Relaxed structures from a DFT study of Al(acac)Cl adsorbed on Al/Ni-terminated NiAl(110)

They can include metastable forms and reference structures, such as a clean host or a free molecule. Learned potentials proposed many of the starting structures, and made any amorphous part.

A slab (Al33C5ClH7Ni32O2), relaxed in rev-vdW-DF2 with the first 32 atoms held:
80
Lattice="9.9787 0 0 -3.3262 9.408 0 0 0 25" pbc="T T F"
Ni 0 0 6
Al 2.495 0 6
Ni 4.989 0 6
Al 7.484 0 6
Al -0.832 2.352 6
Ni 1.663 2.352 6
Al 4.158 2.352 6
Ni 6.652 2.352 6
Ni -1.663 4.704 6
Al 0.832 4.704 6
Ni 3.326 4.704 6
Al 5.821 4.704 6
Al -2.495 7.056 6
Ni 0 7.056 6
Al 2.495 7.056 6
Ni 4.989 7.056 6
Al 0.832 1.176 8.037
Ni 3.326 1.176 8.037
Al 5.821 1.176 8.037
Ni 8.316 1.176 8.037
Ni 0 3.528 8.037
Al 2.495 3.528 8.037
Ni 4.989 3.528 8.037
Al 7.484 3.528 8.037
Al -0.832 5.88 8.037
Ni 1.663 5.88 8.037
Al 4.158 5.88 8.037
Ni 6.653 5.88 8.037
Ni -1.663 8.232 8.037
Al 0.832 8.232 8.037
Ni 3.326 8.232 8.037
Al 5.821 8.232 8.037
Ni 4.991 0.005 10.032
Ni 1.659 2.352 10.034
Ni 6.647 2.35 10.031
Ni 8.315 4.701 10.029
Ni 0.021 7.046 10.043
Al 2.503 7.066 10.047
Ni -3.323 9.404 10.028
Al 2.495 0 10.054
Al 7.487 0.003 10.064
Al 9.141 2.346 10.06
Al 4.154 2.355 10.055
Al 0.828 4.695 10.053
Ni 3.32 4.725 10.055
Al 5.82 4.703 10.059
Al -2.492 7.056 10.052
Ni 4.983 7.052 10.055
Ni 3.323 1.176 11.984
Ni 8.312 1.178 11.996
Ni -0.014 3.516 11.978
Ni 4.987 3.522 11.973
Ni 1.677 5.894 12.002
Ni 6.657 5.886 11.976
Ni -1.664 8.236 11.974
Ni 3.327 8.23 11.98
Al 2.494 3.528 12.146
Al -0.834 5.883 12.137
Al 0.826 8.239 12.145
Al 0.827 1.176 12.157
Al 5.821 1.175 12.17
Al 7.476 3.529 12.156
Al 4.178 5.869 12.245
Al 5.826 8.242 12.162
Al 1.896 6.056 14.306
H -1.288 8.921 14.845
H -0.855 2.874 15.122
Cl 3.959 6.094 15.068
O 0.954 7.404 15.121
O 1.111 4.706 15.264
C -0.253 7.238 15.58
C -0.111 4.769 15.69
C -0.825 5.975 15.795
C -1.021 8.489 15.831
C -0.737 3.463 16.05
H -1.853 5.934 16.152
H -0.384 9.228 16.336
H -1.941 8.312 16.401
H 8.262 3.582 16.527
H -0.059 2.895 16.703

A slab (Al33C5ClH7Ni32O2), relaxed in rev-vdW-DF2 with the first 32 atoms held:
80
Lattice="9.9787 0 0 -3.3262 9.408 0 0 0 25" pbc="T T F"
Ni 0 0 6
Al 2.495 0 6
Ni 4.989 0 6
Al 7.484 0 6
Al -0.832 2.352 6
Ni 1.663 2.352 6
Al 4.158 2.352 6
Ni 6.652 2.352 6
Ni -1.663 4.704 6
Al 0.832 4.704 6
Ni 3.326 4.704 6
Al 5.821 4.704 6
Al -2.495 7.056 6
Ni 0 7.056 6
Al 2.495 7.056 6
Ni 4.989 7.056 6
Al 0.832 1.176 8.037
Ni 3.326 1.176 8.037
Al 5.821 1.176 8.037
Ni 8.316 1.176 8.037
Ni 0 3.528 8.037
Al 2.495 3.528 8.037
Ni 4.989 3.528 8.037
Al 7.484 3.528 8.037
Al -0.832 5.88 8.037
Ni 1.663 5.88 8.037
Al 4.158 5.88 8.037
Ni 6.653 5.88 8.037
Ni -1.663 8.232 8.037
Al 0.832 8.232 8.037
Ni 3.326 8.232 8.037
Al 5.821 8.232 8.037
Ni 9.972 0.002 10.028
Ni 1.663 2.348 10.034
Ni 6.634 2.369 10.045
Ni -1.66 4.707 10.032
Al 5.826 4.715 10.049
Ni -0.001 7.05 10.031
Ni 1.659 9.407 10.028
Al 7.482 0.004 10.052
Al 4.149 2.347 10.052
Al 9.145 2.353 10.055
Al 0.835 4.702 10.055
Ni 3.347 4.706 10.053
Ni 4.988 7.049 10.055
Al -2.493 7.06 10.064
Al 2.493 7.055 10.059
Al -0.837 9.4 10.059
Ni 3.315 1.16 11.975
Ni 8.316 1.176 11.976
Ni -0.002 3.526 11.984
Ni 4.992 3.545 12.003
Ni 1.658 5.878 11.974
Ni 6.651 5.881 11.981
Ni -1.662 8.232 11.996
Ni 3.329 8.239 11.976
Al 5.819 1.174 12.136
Al 2.491 3.529 12.144
Al 7.489 3.525 12.15
Al 0.828 1.173 12.157
Al -0.833 5.881 12.17
Al 4.14 5.896 12.242
Al 0.833 8.226 12.156
Al 5.827 8.241 12.162
Al 5.027 3.784 14.311
H 8.648 1.518 14.848
H 2.758 0.208 15.063
O 6.569 3.253 15.149
Cl 4.457 5.766 15.076
O 3.934 2.645 15.243
C 6.742 2.038 15.584
C 4.33 1.486 15.664
C 5.686 1.134 15.776
C 8.156 1.642 15.835
C 3.247 0.518 16.006
H 5.93 0.131 16.122
H 8.238 0.701 16.39
H 8.688 2.452 16.353
H 0.297 9.035 16.521
H 2.48 1.018 16.614

A slab (Al33C5ClH7Ni32O2), relaxed in rev-vdW-DF2 with the first 32 atoms held:
80
Lattice="9.9787 0 0 -3.3262 9.408 0 0 0 25" pbc="T T F"
Ni 0 0 6
Al 2.495 0 6
Ni 4.989 0 6
Al 7.484 0 6
Al -0.832 2.352 6
Ni 1.663 2.352 6
Al 4.158 2.352 6
Ni 6.652 2.352 6
Ni -1.663 4.704 6
Al 0.832 4.704 6
Ni 3.326 4.704 6
Al 5.821 4.704 6
Al -2.495 7.056 6
Ni 0 7.056 6
Al 2.495 7.056 6
Ni 4.989 7.056 6
Al 0.832 1.176 8.037
Ni 3.326 1.176 8.037
Al 5.821 1.176 8.037
Ni 8.316 1.176 8.037
Ni 0 3.528 8.037
Al 2.495 3.528 8.037
Ni 4.989 3.528 8.037
Al 7.484 3.528 8.037
Al -0.832 5.88 8.037
Ni 1.663 5.88 8.037
Al 4.158 5.88 8.037
Ni 6.653 5.88 8.037
Ni -1.663 8.232 8.037
Al 0.832 8.232 8.037
Ni 3.326 8.232 8.037
Al 5.821 8.232 8.037
Ni 4.989 0.001 10.034
Ni 1.657 2.346 10.035
Ni 6.647 2.356 10.037
Ni -1.663 4.704 10.034
Ni 3.315 4.711 10.029
Ni 4.993 7.065 10.034
Ni -3.322 9.406 10.028
Al 7.486 0.007 10.063
Al 9.141 2.349 10.063
Al 4.158 2.35 10.058
Al 0.827 4.695 10.053
Al 5.823 4.705 10.057
Ni 0.023 7.04 10.059
Al -2.488 7.057 10.057
Al 2.502 7.064 10.052
Al -0.83 9.402 10.057
Ni 3.322 1.169 11.987
Ni 8.313 1.179 11.995
Ni -0.009 3.523 11.982
Ni 4.99 3.528 11.98
Ni 1.676 5.873 12.011
Ni 6.659 5.888 11.986
Ni -1.661 8.231 11.982
Ni 3.328 8.243 11.982
Al 2.497 3.519 12.131
Al 4.169 5.881 12.123
Al 0.826 1.171 12.164
Al 5.818 1.179 12.17
Al 7.481 3.531 12.171
Al -0.829 5.881 12.174
Al 0.832 8.23 12.173
Al 5.825 8.24 12.161
Al 1.975 5.677 14.335
H 3.046 1.396 14.92
H 6.359 6.219 14.926
O 2.111 3.944 14.955
O 3.635 6.182 14.961
C 3.115 3.402 15.582
C 4.507 5.445 15.586
Cl 0.522 6.667 15.594
C 2.971 1.949 15.878
C 4.286 4.1 15.905
C 5.808 6.108 15.882
H 1.971 1.742 16.284
H 5.638 7.123 16.269
H 5.079 3.558 16.417
H 3.747 1.577 16.557
H 6.43 5.53 16.575

A slab (Al33C5ClH7Ni32O2), relaxed in rev-vdW-DF2 with the first 32 atoms held:
80
Lattice="9.9787 0 0 -3.3262 9.408 0 0 0 25" pbc="T T F"
Ni 0 0 6
Al 2.495 0 6
Ni 4.989 0 6
Al 7.484 0 6
Al -0.832 2.352 6
Ni 1.663 2.352 6
Al 4.158 2.352 6
Ni 6.652 2.352 6
Ni -1.663 4.704 6
Al 0.832 4.704 6
Ni 3.326 4.704 6
Al 5.821 4.704 6
Al -2.495 7.056 6
Ni 0 7.056 6
Al 2.495 7.056 6
Ni 4.989 7.056 6
Al 0.832 1.176 8.037
Ni 3.326 1.176 8.037
Al 5.821 1.176 8.037
Ni 8.316 1.176 8.037
Ni 0 3.528 8.037
Al 2.495 3.528 8.037
Ni 4.989 3.528 8.037
Al 7.484 3.528 8.037
Al -0.832 5.88 8.037
Ni 1.663 5.88 8.037
Al 4.158 5.88 8.037
Ni 6.653 5.88 8.037
Ni -1.663 8.232 8.037
Al 0.832 8.232 8.037
Ni 3.326 8.232 8.037
Al 5.821 8.232 8.037
Ni 4.985 0.005 10.028
Al 9.139 2.343 10.049
Ni 1.641 2.364 10.044
Ni 3.326 4.709 10.029
Ni 0.003 7.058 10.034
Ni 4.995 7.059 10.031
Ni 6.651 9.405 10.032
Al 2.493 0.002 10.055
Al 4.154 2.353 10.052
Ni 6.658 2.356 10.055
Al 0.834 4.714 10.052
Al 5.821 4.706 10.059
Ni 8.321 4.684 10.053
Al -2.492 7.054 10.055
Al 2.5 7.064 10.059
Al 4.154 9.405 10.064
Ni 3.326 1.176 11.976
Ni 8.314 1.177 11.981
Ni -0.015 3.521 12.003
Ni 4.984 3.524 11.977
Ni 1.675 5.895 11.975
Ni 6.652 5.886 11.973
Ni -1.662 8.235 11.984
Ni 3.327 8.231 11.996
Al 0.835 1.173 12.149
Al 2.496 3.53 12.136
Al -0.834 5.884 12.143
Al 5.815 1.167 12.162
Al 7.464 3.54 12.244
Al 4.164 5.881 12.155
Al 0.833 8.236 12.157
Al 5.82 8.234 12.17
Al -0.226 3.411 14.311
H 3.097 0.723 14.848
O 0.777 2.124 15.147
Cl 7.694 3.301 15.075
H 2.41 6.721 15.066
O 0.497 4.813 15.244
C 1.982 2.353 15.583
C 1.723 4.814 15.665
C 2.815 1.144 15.834
C 2.495 3.645 15.776
C 2.287 6.152 16.007
H 3.523 3.74 16.122
H 2.219 0.375 16.346
H 3.728 1.369 16.396
H 3.258 6.085 16.512
H 1.57 6.711 16.627
